Relaxed structures from a DFT study of these cases:
- the reaction O-H* + Hf(NMe2)4 → O-Hf(NMe2)3* + HNMe2 (Hf(NMe2)4 = tetrakis(dimethylamido)hafnium) at a full inhibitor layer of butylphosphonic acid (bound by BuPO3H2 + OH* → PC4H10O3* + H2O; 5.4 per nm²), less one molecule per cell, on amorphous Al2O3 with 7.2 OH per nm²
- tetrakis(dimethylamido)hafnium adsorbed on a full inhibitor layer of butylphosphonic acid (bound by BuPO3H2 + OH* → PC4H10O3* + H2O; 5.4 per nm²), less one molecule per cell, on amorphous Al2O3 with 7.2 OH per nm²
- the reaction [C4H9O3P]H* + Hf(NMe2)4 → [C4H9O3P]Hf(NMe2)3* + HNMe2 (Hf(NMe2)4 = tetrakis(dimethylamido)hafnium) at a full inhibitor layer of butylphosphonic acid (bound by BuPO3H2 + OH* → PC4H10O3* + H2O; 5.4 per nm²), less one molecule per cell, on amorphous Al2O3 with 7.2 OH per nm²
- the reaction O-H* + Hf(NMe2)4 → O-Hf(NMe2)3* + HNMe2 (Hf(NMe2)4 = tetrakis(dimethylamido)hafnium) at a full inhibitor layer of butylphosphonic acid (bound by BuPO3H2 + OH* → PC4H10O3* + H2O; 5.4 per nm²) on amorphous Al2O3 with 7.2 OH per nm²
- the reaction [C4H9O3P]H* + Hf(NMe2)4 → [C4H9O3P]Hf(NMe2)3* + HNMe2 (Hf(NMe2)4 = tetrakis(dimethylamido)hafnium) at a full inhibitor layer of butylphosphonic acid (bound by BuPO3H2 + OH* → PC4H10O3* + H2O; 5.4 per nm²) on amorphous Al2O3 with 7.2 OH per nm²
- tetrakis(dimethylamido)hafnium adsorbed on a full inhibitor layer of butylphosphonic acid (bound by BuPO3H2 + OH* → PC4H10O3* + H2O; 5.4 per nm²) on amorphous Al2O3 with 7.2 OH per nm²

They can include metastable forms and reference structures, such as a clean host or a free molecule. Learned potentials proposed many of the starting structures, and made any amorphous part.

A slab (Al36C20H59O71P5), relaxed in r2SCAN+rVV10 with the first 52 atoms held:
191
Lattice="10.3634 0 0 -0.0736 10.699 0 0 0 32.5" pbc="T T F"
H 0.559 4.656 6
H 9.607 0.713 6.199
H 5.632 10.403 6.731
O 0.467 5.129 6.829
O 9.748 10.666 6.761
H 9.216 6.821 7.071
O 5.081 10.394 7.52
H 5.85 3.325 7.611
H 1.074 0.032 7.696
O 8.667 6.339 7.703
O 9.895 2.857 7.856
O 7.309 9.059 7.923
O 7.394 1.112 8.008
O 5.21 2.731 8.013
O 2.407 3.369 8.13
Al 9.449 4.684 8.081
Al 1.776 5.05 8.104
O 2.843 6.349 8.106
Al 8.641 10.293 8.097
O 1.708 0.529 8.281
Al 1.059 2.227 8.485
Al 5.694 1.061 8.626
O 7.882 4.029 8.639
O 9.609 8.793 8.656
Al 8.473 2.212 8.85
Al 5.698 9.097 8.78
Al 8.071 7.672 8.858
O 3.776 9.044 9.201
Al 3.864 3.176 9.336
O 0.419 4.942 9.326
O 9.387 0.712 9.424
Al 3.141 7.388 9.432
O 4.031 1.361 9.509
O 6.329 7.542 9.528
Al 2.936 10.63 9.5
O 5.972 10.427 9.972
Al 6.879 4.149 10.114
O 0.801 2.328 10.245
O 5.134 4.168 10.174
Al 10.305 8.272 10.16
O 1.593 7.613 10.329
O 9.011 7.104 10.36
O 7.605 2.534 10.503
O 2.728 4.054 10.619
Al 0.226 0.58 10.739
O 4.096 6.629 10.674
Al 0.954 4.024 10.781
O 1.936 10.629 10.955
O 7.274 5.504 11.122
Al 5.875 6.843 11.183
O 9.971 9.604 11.252
Al 4.009 4.947 11.604
Al 8.913 5.922 11.703
Al 5.875 10.23 11.698
O 10.039 4.516 11.926
Al 8.258 1.919 12.025
Al 1.993 7.259 12.104
O 6.252 8.494 12.173
O 9.904 1.354 12.267
O 4.416 0.174 12.369
O 7.197 0.534 12.535
O 4.595 3.427 12.574
O 2.466 5.607 12.616
O 5.247 5.9 12.632
O 0.299 7.452 12.689
Al 2.54 10.345 12.656
Al 10.081 9.154 12.913
Al 4.147 1.816 13.13
O 7.785 3.235 13.125
O 2.776 8.544 13.072
O 2.463 1.471 13.312
Al 6.095 3.552 13.55
O 8.602 5.97 13.457
O 0.89 10.277 13.476
Al 0.729 1.336 13.824
Al 6.989 8.536 13.814
Al 9.366 4.327 13.876
O 8.717 8.65 13.863
Al 6.895 0.79 14.3
O 5.566 1.935 14.253
Al 5.023 6.107 14.33
O 10.247 2.79 14.427
Al 2.145 5.313 14.352
Al 9.801 6.983 14.403
O 0.424 5.425 14.611
O 6.211 9.892 14.706
O 5.921 4.691 14.837
O 3.383 6.597 14.849
O 6.164 7.347 14.831
Al 2.645 8.251 15.035
O 3.021 3.998 15.13
O 0.846 8.079 15.145
O 3.43 9.966 15.199
O 8.248 1.055 15.285
H 2.746 10.598 15.53
O 8.366 4.063 15.606
O 1.139 0.743 15.683
Al 9.073 2.487 15.756
H 6.088 7.574 15.788
O 8.945 7.156 16.021
H 0.527 8.361 16.013
Al 5.05 9.971 16.036
H 8.879 10.503 16.279
Al 6.677 4.359 16.437
P 3.46 3.637 16.588
O 3.344 2.102 16.689
H 4.254 1.553 16.778
O 5.311 0.71 16.92
O 2.769 8.142 16.923
O 9.584 10.218 16.925
P 0.361 0.691 16.986
O 4.859 4.09 16.959
H 9.449 4.68 17.049
O 5.22 8.505 16.968
O 9.984 2.026 17.209
O 7.071 5.943 17.187
H 1.281 3.892 17.348
P 8.49 6.505 17.31
H 2.195 5.401 17.518
O 7.177 3.166 17.69
C 2.231 4.32 17.681
O 9.501 5.372 17.742
P 4.009 7.901 17.832
H 5.548 1.006 17.859
O 4.279 6.516 18.27
H 1.516 9.942 18.339
C 1.314 0.298 18.427
H 2.232 0.889 18.39
H 9.575 8.147 18.547
H 7.848 8.442 18.479
C 8.597 7.663 18.652
H 3.708 10.034 18.886
H 5.393 4.872 18.969
P 6.552 2.973 19.098
O 5.595 1.823 19.169
C 2.467 4.018 19.159
C 3.865 9.012 19.242
H 2.578 2.938 19.312
H 3.406 4.472 19.475
O 5.95 4.36 19.589
H 9.927 0.04 19.671
C 0.519 0.576 19.708
H 0.276 1.642 19.746
H 0.395 4.096 19.726
H 5.947 9.351 19.689
H 2.954 8.711 19.77
H 8.352 1.776 19.908
H 1.232 5.625 19.863
C 1.342 4.548 20.038
C 8.453 7.042 20.041
H 8.655 3.498 20.084
H 9.107 6.168 20.124
C 7.906 2.717 20.241
H 7.43 6.68 20.184
C 5.048 8.998 20.209
H 5.248 7.973 20.538
H 9.84 8.412 20.932
H 1.437 9.819 20.944
C 1.267 0.187 20.974
H 4.644 0.213 21.041
H 2.227 0.714 21.005
H 8.168 8.926 21.025
C 8.821 8.053 21.12
C 4.775 9.902 21.409
C 1.598 4.281 21.514
C 7.477 2.634 21.712
H 1.748 3.214 21.698
H 6.485 2.175 21.781
H 6.816 4.674 21.882
H 2.499 4.797 21.855
H 3.865 9.554 21.912
H 6.819 10.371 21.951
H 0.764 4.613 22.137
C 0.458 0.489 22.226
H 8.157 1.962 22.245
H 9.798 10.645 22.217
H 0.226 1.555 22.296
C 7.473 3.984 22.418
H 8.481 4.412 22.361
C 5.92 9.951 22.409
C 8.733 7.486 22.528
H 9.456 6.678 22.668
H 7.74 7.075 22.725
H 6.168 8.954 22.781
H 0.998 0.204 23.131
H 8.936 8.251 23.28
H 5.671 10.577 23.268
H 6.019 3.492 23.946
C 7.041 3.872 23.872
H 7.689 3.186 24.424
H 7.074 4.839 24.377

A slab (Al36C20H59O71P5), relaxed in r2SCAN+rVV10 with the first 52 atoms held:
191
Lattice="10.3634 0 0 -0.0736 10.699 0 0 0 32.5" pbc="T T F"
H 0.559 4.656 6
H 9.607 0.713 6.199
H 5.632 10.403 6.731
O 0.467 5.129 6.829
O 9.748 10.666 6.761
H 9.216 6.821 7.071
O 5.081 10.394 7.52
H 5.85 3.325 7.611
H 1.074 0.032 7.696
O 8.667 6.339 7.703
O 9.895 2.857 7.856
O 7.309 9.059 7.923
O 7.394 1.112 8.008
O 5.21 2.731 8.013
O 2.407 3.369 8.13
Al 9.449 4.684 8.081
Al 1.776 5.05 8.104
O 2.843 6.349 8.106
Al 8.641 10.293 8.097
O 1.708 0.529 8.281
Al 1.059 2.227 8.485
Al 5.694 1.061 8.626
O 7.882 4.029 8.639
O 9.609 8.793 8.656
Al 8.473 2.212 8.85
Al 5.698 9.097 8.78
Al 8.071 7.672 8.858
O 3.776 9.044 9.201
Al 3.864 3.176 9.336
O 0.419 4.942 9.326
O 9.387 0.712 9.424
Al 3.141 7.388 9.432
O 4.031 1.361 9.509
O 6.329 7.542 9.528
Al 2.936 10.63 9.5
O 5.972 10.427 9.972
Al 6.879 4.149 10.114
O 0.801 2.328 10.245
O 5.134 4.168 10.174
Al 10.305 8.272 10.16
O 1.593 7.613 10.329
O 9.011 7.104 10.36
O 7.605 2.534 10.503
O 2.728 4.054 10.619
Al 0.226 0.58 10.739
O 4.096 6.629 10.674
Al 0.954 4.024 10.781
O 1.936 10.629 10.955
O 7.274 5.504 11.122
Al 5.875 6.843 11.183
O 9.971 9.604 11.252
Al 4.009 4.947 11.604
Al 8.896 5.917 11.707
Al 5.816 10.23 11.696
O 10.051 4.505 11.932
Al 8.169 1.953 12.09
Al 2.024 7.287 12.093
O 6.241 8.502 12.193
O 9.834 1.367 12.255
O 4.349 0.187 12.361
O 7.11 0.539 12.528
O 2.479 5.613 12.529
O 4.539 3.44 12.633
O 5.272 5.89 12.629
O 0.331 7.483 12.675
Al 2.481 10.37 12.657
Al 10.056 9.153 12.903
Al 4.055 1.822 13.134
O 2.776 8.591 13.078
O 7.668 3.227 13.249
O 2.367 1.458 13.367
O 8.7 5.944 13.482
O 0.839 10.283 13.463
Al 5.987 3.512 13.74
Al 0.545 1.317 13.815
Al 9.648 4.394 13.819
Al 7.018 8.537 13.826
O 8.751 8.593 13.901
Al 6.789 0.771 14.287
O 5.428 1.864 14.294
Al 2.279 5.296 14.259
Al 5.088 6.129 14.333
Al 9.922 7.011 14.371
O 10.146 2.803 14.463
O 0.6 5.487 14.488
O 3.427 6.6 14.688
O 6.321 7.274 14.824
O 6.259 9.842 14.766
O 5.681 4.654 15.002
Al 2.707 8.229 15.002
O 8.263 1.087 15.061
O 2.85 3.841 15.055
O 0.919 8.126 15.15
O 3.604 9.811 15.385
H 6.762 6.893 15.64
H 3.108 10.615 15.617
O 0.747 0.628 15.714
Al 8.751 2.621 15.811
O 9.03 4.443 15.837
H 8.451 10.61 16.009
H 1.931 1.353 16.058
O 9.303 6.906 16.112
H 0.665 8.13 16.082
Al 5.238 9.84 16.229
O 2.879 1.646 16.304
P 3.127 3.184 16.422
O 7.105 3.015 16.534
H 6.611 2.193 16.739
P 8.692 5.666 16.737
O 9.014 10.159 16.743
O 7.178 5.847 16.796
O 4.527 3.294 16.916
Al 5.891 4.489 16.885
O 2.849 7.78 16.863
P 10.21 0.519 16.96
O 5.789 0.554 17.039
O 4.622 5.95 17.05
O 5.238 8.388 17.189
O 9.645 1.919 17.25
H 1.005 3.87 17.288
P 4.16 7.314 17.523
C 2.029 3.832 17.664
H 2.373 4.856 17.841
H 5.544 0.925 17.906
H 0.705 9.478 18.195
H 1.746 0.226 18.405
C 9.217 5.38 18.441
C 0.645 10.559 18.367
H 9.589 4.353 18.512
O 6.153 4.339 18.71
H 1.489 2.121 18.817
H 9.997 7.375 18.798
C 2.173 2.958 18.917
H 0.849 6.116 18.875
H 3.184 2.54 18.966
H 8.26 5.383 18.969
C 10.179 6.351 19.141
H 6.561 7.802 19.171
C 3.903 7.279 19.309
O 5.467 1.937 19.477
H 2.827 7.4 19.46
H 9.178 10.653 19.522
H 4.558 9.324 19.623
C 10.32 0.148 19.667
H 4.179 6.279 19.657
P 5.969 3.3 19.805
H 0.038 1.209 19.916
H 8.286 2.834 20.067
C 4.688 8.338 20.084
C 1.893 3.669 20.225
H 0.868 4.045 20.239
C 6.176 8.013 20.172
H 6.842 10.071 20.203
H 2.555 4.534 20.295
H 0.166 8.94 20.516
C 7.516 3.253 20.725
C 9.971 6.265 20.667
O 4.971 4.053 20.838
H 6.303 7.092 20.754
H 8.033 8.919 20.827
C 6.968 9.154 20.788
C 0.407 9.968 20.79
H 1.503 10.027 20.822
H 7.783 4.297 20.916
H 9.676 5.242 20.919
H 9.104 6.883 20.927
H 4.275 8.414 21.097
H 3.049 2.194 21.336
H 4.443 3.415 21.328
H 1.254 7.581 21.282
C 2.106 2.748 21.421
H 1.327 1.988 21.474
H 1.581 5.874 21.484
C 0.799 6.629 21.549
H 6.636 9.367 21.809
H 7.336 1.422 21.855
C 7.452 2.494 22.046
H 9.109 10.358 22.127
C 10.196 10.271 22.165
H 9.577 2.451 22.341
H 2.095 3.293 22.369
H 0.297 0.506 22.57
H 6.564 2.807 22.609
H 0.49 6.695 22.594
C 8.686 2.747 22.904
H 0.08 9.479 22.875
H 8.784 3.826 23.075
H 8.532 0.943 24.099
C 8.644 2.02 24.24
H 9.554 2.187 24.82
H 7.798 2.363 24.841

A slab (Al36C20H59O71P5), relaxed in r2SCAN+rVV10 with the first 52 atoms held:
191
Lattice="10.3634 0 0 -0.0736 10.699 0 0 0 32.5" pbc="T T F"
H 0.559 4.656 6
H 9.607 0.713 6.199
H 5.632 10.403 6.731
O 0.467 5.129 6.829
O 9.748 10.666 6.761
H 9.216 6.821 7.071
O 5.081 10.394 7.52
H 5.85 3.325 7.611
H 1.074 0.032 7.696
O 8.667 6.339 7.703
O 9.895 2.857 7.856
O 7.309 9.059 7.923
O 7.394 1.112 8.008
O 5.21 2.731 8.013
O 2.407 3.369 8.13
Al 9.449 4.684 8.081
Al 1.776 5.05 8.104
O 2.843 6.349 8.106
Al 8.641 10.293 8.097
O 1.708 0.529 8.281
Al 1.059 2.227 8.485
Al 5.694 1.061 8.626
O 7.882 4.029 8.639
O 9.609 8.793 8.656
Al 8.473 2.212 8.85
Al 5.698 9.097 8.78
Al 8.071 7.672 8.858
O 3.776 9.044 9.201
Al 3.864 3.176 9.336
O 0.419 4.942 9.326
O 9.387 0.712 9.424
Al 3.141 7.388 9.432
O 4.031 1.361 9.509
O 6.329 7.542 9.528
Al 2.936 10.63 9.5
O 5.972 10.427 9.972
Al 6.879 4.149 10.114
O 0.801 2.328 10.245
O 5.134 4.168 10.174
Al 10.305 8.272 10.16
O 1.593 7.613 10.329
O 9.011 7.104 10.36
O 7.605 2.534 10.503
O 2.728 4.054 10.619
Al 0.226 0.58 10.739
O 4.096 6.629 10.674
Al 0.954 4.024 10.781
O 1.936 10.629 10.955
O 7.274 5.504 11.122
Al 5.875 6.843 11.183
O 9.971 9.604 11.252
Al 4.009 4.947 11.604
Al 8.899 5.912 11.691
Al 5.823 10.246 11.698
O 10.039 4.491 11.925
Al 8.189 1.966 12.089
Al 2.018 7.264 12.081
O 6.226 8.512 12.179
O 9.844 1.367 12.274
O 4.361 0.199 12.373
O 7.124 0.555 12.536
O 2.474 5.593 12.539
O 5.27 5.898 12.638
O 0.318 7.474 12.646
O 4.542 3.455 12.664
Al 2.49 10.378 12.656
Al 10.069 9.167 12.902
O 2.772 8.569 13.05
Al 4.062 1.831 13.155
O 7.655 3.217 13.27
O 2.379 1.481 13.364
O 8.678 5.933 13.456
O 0.862 10.288 13.454
Al 5.983 3.536 13.783
Al 9.612 4.377 13.817
Al 7.002 8.554 13.803
Al 0.589 1.324 13.888
O 8.727 8.622 13.854
Al 6.815 0.803 14.288
O 5.428 1.876 14.338
Al 2.264 5.257 14.274
Al 5.071 6.139 14.341
Al 9.905 6.998 14.31
O 10.094 2.798 14.483
O 0.582 5.471 14.47
O 3.398 6.582 14.698
O 6.197 9.874 14.716
O 6.284 7.315 14.822
Al 2.643 8.208 14.947
O 5.673 4.681 15.049
O 0.865 8.14 15.085
O 8.18 1.099 15.234
O 2.84 3.835 15.154
O 3.441 9.867 15.281
H 6.73 6.957 15.647
H 2.803 10.551 15.578
O 0.79 0.664 15.669
Al 8.749 2.649 15.888
O 8.997 4.484 15.855
O 9.216 6.973 15.977
H 0.552 8.275 15.988
Al 5.079 9.853 16.07
H 8.553 10.577 16.214
O 3.091 1.68 16.454
P 3.154 3.248 16.544
O 7.107 3.103 16.651
P 8.677 5.752 16.695
H 3.998 1.349 16.763
H 6.562 2.319 16.813
O 7.17 5.945 16.82
O 2.787 7.836 16.82
O 9.185 10.205 16.912
P 0.015 0.617 16.971
O 5.36 0.612 17.006
Al 5.905 4.619 16.985
O 4.531 3.473 17.088
O 4.611 6.062 17.095
O 5.162 8.499 17.138
O 9.732 1.984 17.27
H 0.972 3.539 17.437
P 4.095 7.418 17.515
H 2.031 4.947 17.63
C 1.976 3.855 17.726
H 5.608 0.497 17.928
H 2.004 0.586 18.234
H 0.109 5.553 18.184
H 1.163 9.708 18.161
C 1.044 0.077 18.327
C 9.403 5.717 18.318
H 9.209 7.867 18.255
O 6.219 4.545 18.786
H 7.14 9.33 18.753
H 8.994 4.882 18.891
C 9.152 7.072 19.004
H 2.35 2.336 19.22
C 2.341 3.429 19.152
C 3.857 7.466 19.292
H 4.729 9.865 19.274
H 3.352 3.766 19.388
H 8.136 7.08 19.398
H 3.035 8.151 19.516
H 3.563 6.458 19.602
H 5.983 7.362 19.586
H 7.101 0.118 19.712
C 0.428 0.308 19.707
H 0.801 7.212 19.737
C 6.839 9.74 19.719
H 0.196 1.37 19.835
H 9.76 10.478 19.772
H 0.365 3.684 19.981
C 5.132 7.882 20.034
C 5.385 9.399 20.019
H 7.458 2.45 20.06
H 1.41 5.082 20.135
C 10.151 7.401 20.112
C 1.394 3.99 20.203
P 6.067 4.372 20.28
H 10.098 8.476 20.296
H 5.772 2.02 20.379
H 7.501 9.308 20.476
H 1.624 9.528 20.623
C 6.588 2.688 20.683
H 2.257 0.473 20.825
C 1.283 10.548 20.828
O 4.79 4.741 20.934
O 7.278 5.274 20.875
H 5.084 9.833 20.978
H 5.066 7.511 21.058
H 9.845 5.606 21.314
C 9.942 6.684 21.439
C 1.786 3.571 21.613
H 1.783 2.484 21.711
H 7.037 5.596 21.749
H 2.791 3.928 21.843
H 8.205 0.812 21.858
H 9.029 7.04 21.921
H 0.412 6.875 22.119
C 6.917 2.501 22.164
H 10.126 9.907 22.232
C 0.615 10.591 22.195
H 6.567 0.382 22.302
H 0.314 0.893 22.421
H 7.714 3.202 22.437
H 1.09 3.972 22.353
C 7.374 1.09 22.515
H 6.044 2.769 22.769
H 1.306 10.306 22.989
C 7.805 0.959 23.968
H 8.634 1.635 24.192
H 8.06 10.643 24.201
H 6.985 1.209 24.646

A slab (Al36C28H83HfN4O71P5), relaxed in r2SCAN+rVV10 with the first 52 atoms held:
228
Lattice="10.3634 0 0 -0.0736 10.699 0 0 0 35" pbc="T T F"
H 0.559 4.656 6
H 9.607 0.713 6.199
H 5.632 10.403 6.731
O 0.467 5.129 6.829
O 9.748 10.666 6.761
H 9.216 6.821 7.071
O 5.081 10.394 7.52
H 5.85 3.325 7.611
H 1.074 0.032 7.696
O 8.667 6.339 7.703
O 9.895 2.857 7.856
O 7.309 9.059 7.923
O 7.394 1.112 8.008
O 5.21 2.731 8.013
O 2.407 3.369 8.13
Al 9.449 4.684 8.081
Al 1.776 5.05 8.104
O 2.843 6.349 8.106
Al 8.641 10.293 8.097
O 1.708 0.529 8.281
Al 1.059 2.227 8.485
Al 5.694 1.061 8.626
O 7.882 4.029 8.639
O 9.609 8.793 8.656
Al 8.473 2.212 8.85
Al 5.698 9.097 8.78
Al 8.071 7.672 8.858
O 3.776 9.044 9.201
Al 3.864 3.176 9.336
O 0.419 4.942 9.326
O 9.387 0.712 9.424
Al 3.141 7.388 9.432
O 4.031 1.361 9.509
O 6.329 7.542 9.528
Al 2.936 10.63 9.5
O 5.972 10.427 9.972
Al 6.879 4.149 10.114
O 0.801 2.328 10.245
O 5.134 4.168 10.174
Al 10.305 8.272 10.16
O 1.593 7.613 10.329
O 9.011 7.104 10.36
O 7.605 2.534 10.503
O 2.728 4.054 10.619
Al 0.226 0.58 10.739
O 4.096 6.629 10.674
Al 0.954 4.024 10.781
O 1.936 10.629 10.955
O 7.274 5.504 11.122
Al 5.875 6.843 11.183
O 9.971 9.604 11.252
Al 4.009 4.947 11.604
Al 8.901 5.909 11.688
Al 5.83 10.25 11.699
O 10.032 4.482 11.922
Al 8.199 1.969 12.083
Al 2.011 7.26 12.075
O 6.227 8.512 12.171
O 9.851 1.371 12.275
O 4.364 0.2 12.373
O 7.138 0.56 12.538
O 2.456 5.587 12.524
O 0.312 7.466 12.645
O 4.551 3.457 12.657
O 5.263 5.901 12.654
Al 2.492 10.38 12.654
Al 10.074 9.162 12.902
O 2.761 8.567 13.04
Al 4.067 1.835 13.151
O 7.677 3.222 13.265
O 2.381 1.485 13.356
O 8.665 5.929 13.448
O 0.863 10.289 13.451
Al 5.998 3.541 13.77
Al 9.576 4.36 13.819
Al 7.002 8.549 13.79
O 8.726 8.627 13.849
Al 0.59 1.33 13.885
Al 6.826 0.812 14.29
O 5.438 1.881 14.326
Al 2.243 5.26 14.257
Al 9.882 6.988 14.31
Al 5.08 6.107 14.379
O 10.083 2.791 14.503
O 0.56 5.461 14.476
O 3.388 6.58 14.673
O 6.192 9.879 14.684
O 6.306 7.299 14.812
Al 2.623 8.199 14.927
O 2.853 3.84 15.112
O 5.749 4.663 15.062
O 0.843 8.127 15.085
O 8.14 1.129 15.3
O 3.403 9.867 15.258
H 2.763 10.554 15.543
O 0.786 0.657 15.653
H 6.734 7.018 15.657
Al 8.755 2.658 15.949
O 8.964 4.488 15.858
O 9.145 6.975 15.962
H 0.532 8.282 15.986
Al 5.052 9.869 16.013
H 8.549 10.596 16.269
O 3.091 1.674 16.387
P 3.179 3.238 16.492
H 3.991 1.335 16.715
P 8.675 5.75 16.724
O 7.151 3.112 16.831
O 2.77 7.812 16.812
H 6.602 2.323 16.948
O 9.204 10.215 16.938
P 0.048 0.614 16.974
O 5.333 0.604 16.978
O 4.561 3.431 17.021
O 7.181 5.91 16.972
O 4.611 6.037 16.972
O 5.153 8.47 17.005
Al 5.909 4.601 17.078
O 9.783 1.984 17.297
H 1.021 3.543 17.437
P 4.11 7.389 17.431
H 2.096 4.942 17.613
C 2.035 3.85 17.7
H 5.567 0.484 17.904
H 1.261 9.682 18.037
H 2.091 0.561 18.122
H 0.21 5.567 18.086
C 1.142 0.041 18.261
C 9.514 5.723 18.293
H 9.362 7.876 18.281
H 7.409 9.522 18.759
O 5.88 4.564 18.936
H 9.153 4.882 18.891
C 9.302 7.065 19.013
C 2.424 3.407 19.115
H 6.202 7.479 19.053
H 4.916 9.851 19.078
H 2.463 2.314 19.164
C 4.056 7.401 19.215
H 3.434 3.758 19.347
H 8.299 7.071 19.44
H 3.835 6.376 19.526
H 8.027 2.802 19.551
H 3.255 8.052 19.57
C 0.647 0.193 19.697
H 0.965 7.097 19.736
C 5.428 7.863 19.719
C 6.991 9.825 19.722
H 7.189 0.205 19.823
C 5.542 9.376 19.842
H 9.99 10.356 19.819
H 0.43 1.245 19.91
H 0.427 3.615 19.889
H 1.448 5.015 20.132
C -0.038 7.328 20.117
C 1.445 3.921 20.159
H -0.038 8.4 20.317
H 1.933 9.365 20.328
H 6.653 2.065 20.365
C 7.381 2.88 20.431
P 6.407 4.409 20.365
H 7.6 9.355 20.501
H 2.589 0.29 20.615
H 5.656 7.411 20.677
C 1.621 10.356 20.672
H 5.111 9.694 20.796
O 7.201 5.564 20.902
H 9.899 5.537 21.288
H 4.515 1.808 21.442
O 5.212 4.134 21.355
C 10.064 6.605 21.43
H 9.09 0.839 21.582
H 1.727 2.359 21.634
H 9.113 3.34 21.636
C 1.776 3.449 21.563
C 8.171 2.789 21.737
H 2.789 3.746 21.841
H 3.407 6.085 21.829
H 9.156 6.992 21.896
H 3.774 7.821 21.992
H 5.404 0.424 22.117
H 5.758 6.354 22.054
H 0.535 6.737 22.126
C 1.147 10.252 22.113
H 0.249 9.633 22.189
H 7.49 0.839 22.301
C 8.437 1.388 22.267
H 1.086 3.864 22.299
C 4.696 1.234 22.353
H 0.978 0.531 22.53
H 7.631 3.312 22.534
C 3.81 6.847 22.497
H 3.751 0.743 22.645
H 1.914 9.803 22.747
N 5.178 6.488 22.892
H 5.805 8.51 23.086
H 8.168 5.373 23.231
N 5.202 2.077 23.403
H 3.182 6.895 23.387
Hf 5.342 4.134 23.452
C 9.04 1.435 23.665
H 9.979 1.996 23.673
C 5.799 7.575 23.66
H 6.822 7.307 23.914
H 9.244 0.437 24.057
H 2.732 2.509 24.171
C 8.181 5.105 24.29
H 6.174 0.491 24.417
H 8.352 1.936 24.351
H 9.009 4.395 24.444
C 5.434 1.29 24.595
H 5.242 7.75 24.581
H 1.645 3.814 24.684
N 3.708 4.293 24.681
N 6.907 4.55 24.703
H 4.51 0.799 24.946
C 2.628 3.348 24.86
H 8.427 6.01 24.87
H 5.811 1.907 25.413
H 2.654 5.981 25.438
H 4.426 6.071 25.549
C 3.571 5.393 25.612
H 2.61 2.95 25.887
C 6.89 4.291 26.128
H 7.637 3.535 26.417
H 5.909 3.934 26.448
H 3.52 5.032 26.651
H 7.118 5.203 26.701
